Relaxed surfaces of CdCaO2 (I41/amd)

Miller indices refer to the conventional cell with roughly a = 4.8 Å, c = 9.5 Å. A slab's termination, or an adsorbate's site, needn't be the most stable one. Unless it was free, the lattice is the bulk crystal's, which may come from another functional.

A (001) slab (6 Ca, 6 Cd and 12 O atoms), relaxed in r2SCAN:
24
Lattice="4.7481 0 0 0 4.7481 0 0 0 26.8022" pbc="T T F"
O 2.374 0 7.509
O 0 2.374 7.515
Ca 2.374 2.374 7.458
Cd 0 0 7.571
O 2.374 2.374 9.823
O 0 0 9.881
Ca 2.374 0 9.856
Cd 0 2.374 9.854
Ca 0 0 12.225
O 2.374 0 12.232
O 0 2.374 12.21
Cd 2.374 2.374 12.209
O 0 0 14.592
Cd 2.374 0 14.593
Ca 0 2.374 14.577
O 2.374 2.374 14.57
Cd 0 0 16.948
O 0 2.374 16.921
Ca 2.374 2.374 16.947
O 2.374 0 16.979
Cd 0 2.374 19.232
O 0 0 19.287
Ca 2.374 0 19.344
O 2.374 2.374 19.293

A (001) slab (10 Ca, 10 Cd and 20 O atoms), relaxed in r2SCAN with the first 16 atoms held:
40
Lattice="4.7481 0 0 0 4.7481 0 0 0 36.2144" pbc="T T F"
O 0 0 14.586
Cd 2.374 0 14.578
Ca 0 2.374 14.578
O 2.374 2.374 14.569
Cd 0 0 16.931
O 2.374 0 16.922
O 0 2.374 16.939
Ca 2.374 2.374 16.931
O 0 0 19.275
Ca 2.374 0 19.284
Cd 0 2.374 19.284
O 2.374 2.374 19.292
Ca 0 0 21.637
O 2.374 0 21.645
O 0 2.374 21.628
Cd 2.374 2.374 21.637
O 2.374 0 7.505
O 0 2.374 7.513
Ca 2.374 2.374 7.455
Cd 0 0 7.566
O 2.374 2.374 9.821
O 0 0 9.877
Ca 2.374 0 9.851
Cd 0 2.374 9.852
Ca 0 0 12.223
O 2.374 0 12.225
O 0 2.374 12.21
Cd 2.374 2.374 12.208
O 0 0 24.005
Cd 2.374 0 24.007
Ca 0 2.374 23.991
O 2.374 2.374 23.989
O 0 2.374 26.338
Cd 0 0 26.362
O 2.374 0 26.393
Ca 2.374 2.374 26.363
Cd 0 2.374 28.649
O 0 0 28.702
O 2.374 2.374 28.709
Ca 2.374 0 28.759
